Relaxed structures from a DFT study of an adlayer of atomic Cl on Si-terminated ZrSi2(021) (axes c < a < b)

They can include metastable forms and reference structures, such as a clean host or a free molecule. Learned potentials proposed many of the starting structures, and made any amorphous part.

A slab (Cl11Si36Zr18), relaxed in rev-vdW-DF2 with the first 30 atoms held:
65
Lattice="9.9472 0 0 -3.7619 9.2084 0 0 0 25" pbc="T T F"
Si 2.498 0.55 6
Si 4.559 3.619 6
Si 6.621 6.689 6
Si 7.399 1.712 6.352
Si -0.487 4.781 6.352
Si 1.575 7.851 6.352
Zr 9.669 0.187 7.045
Zr 1.783 3.256 7.045
Zr 3.845 6.326 7.045
Zr 4.782 1.242 7.301
Zr 6.844 4.311 7.301
Zr -1.041 7.381 7.301
Si -0.833 2.787 7.994
Si 1.229 5.856 7.994
Si 3.291 8.926 7.994
Si 2.007 0.879 8.345
Si 4.068 3.949 8.345
Si 6.13 7.018 8.345
Si 5.917 2.707 9.291
Si -1.969 5.777 9.291
Si 0.093 8.846 9.291
Si 8.756 0.8 9.642
Si 0.871 3.869 9.642
Si 2.932 6.939 9.642
Zr 3.141 2.345 10.335
Zr 5.202 5.414 10.335
Zr -2.683 8.484 10.335
Zr 6.14 0.33 10.591
Zr 8.202 3.4 10.591
Zr 0.316 6.469 10.591
Si 0.509 1.897 11.241
Si 2.565 4.945 11.227
Si 4.61 8.041 11.198
Si 5.45 3.046 11.66
Si -2.451 6.091 11.673
Si -0.399 9.159 11.66
Si 7.207 1.898 12.715
Si -0.718 4.936 12.681
Si 1.331 7.963 12.705
Si 2.203 2.976 12.823
Si 4.23 6.039 12.872
Si -3.644 9.155 12.876
Zr 4.474 1.446 13.619
Zr -0.362 2.547 13.808
Zr 1.632 5.516 13.764
Zr -1.304 7.621 13.83
Zr 3.716 8.63 13.771
Zr 6.54 4.443 13.873
Si 5.953 7.131 14.148
Si 1.802 1.072 14.371
Si 3.829 4.078 14.368
Si -1.389 5.411 15.524
Cl 6.023 0.585 15.614
Cl 0.516 4.171 15.743
Cl 4.931 7.865 15.934
Cl 3.306 2.213 16.002
Si 6.981 2.771 16.008
Si 0.277 7.767 15.955
Cl 4.978 4.862 16.146
Cl 2.156 6.674 16.084
Cl -2.239 8.878 16.144
Cl 8.866 1.717 16.27
Cl -1.784 5.6 17.605
Cl 6.409 2.68 18.02
Cl 0.289 8.306 17.971

A slab (Cl11Si36Zr18), relaxed in rev-vdW-DF2 with the first 30 atoms held:
65
Lattice="9.9472 0 0 -3.7619 9.2084 0 0 0 25" pbc="T T F"
Si 2.498 0.55 6
Si 4.559 3.619 6
Si 6.621 6.689 6
Si 7.399 1.712 6.352
Si -0.487 4.781 6.352
Si 1.575 7.851 6.352
Zr 9.669 0.187 7.045
Zr 1.783 3.256 7.045
Zr 3.845 6.326 7.045
Zr 4.782 1.242 7.301
Zr 6.844 4.311 7.301
Zr -1.041 7.381 7.301
Si -0.833 2.787 7.994
Si 1.229 5.856 7.994
Si 3.291 8.926 7.994
Si 2.007 0.879 8.345
Si 4.068 3.949 8.345
Si 6.13 7.018 8.345
Si 5.917 2.707 9.291
Si -1.969 5.777 9.291
Si 0.093 8.846 9.291
Si 8.756 0.8 9.642
Si 0.871 3.869 9.642
Si 2.932 6.939 9.642
Zr 3.141 2.345 10.335
Zr 5.202 5.414 10.335
Zr -2.683 8.484 10.335
Zr 6.14 0.33 10.591
Zr 8.202 3.4 10.591
Zr 0.316 6.469 10.591
Si 2.551 4.961 11.23
Si 4.622 8.041 11.213
Si 0.492 1.908 11.255
Si 5.485 3.004 11.637
Si -2.392 6.077 11.641
Si -0.37 9.147 11.654
Si 1.468 7.902 12.543
Si 7.252 1.831 12.71
Si -0.672 4.912 12.726
Si 2.245 2.917 12.921
Si 4.313 6.024 12.906
Si -3.542 9.132 12.961
Zr 4.665 1.334 13.625
Zr 6.662 4.457 13.622
Zr -1.16 7.5 13.721
Zr -0.308 2.51 13.949
Zr 1.691 5.526 13.901
Zr 3.747 8.574 13.851
Si 4.021 3.982 14.188
Si 6.11 7.082 14.217
Si 2.063 0.893 14.294
Si 1.281 8.044 14.956
Cl 0.063 4.448 15.632
Cl 8.365 0.953 15.692
Si 7.187 2.954 16.016
Cl 3.134 4.655 16.03
Cl 4.837 7.349 15.961
Cl 1.418 1.745 16.12
Cl 5.265 1.926 16.251
Cl 6.415 4.965 16.315
Si -1.155 7.386 16.815
Cl 0.762 8.401 17.372
Cl 7.873 2.792 17.989
Cl -2.56 8.433 17.971
Cl -0.834 5.844 18.205
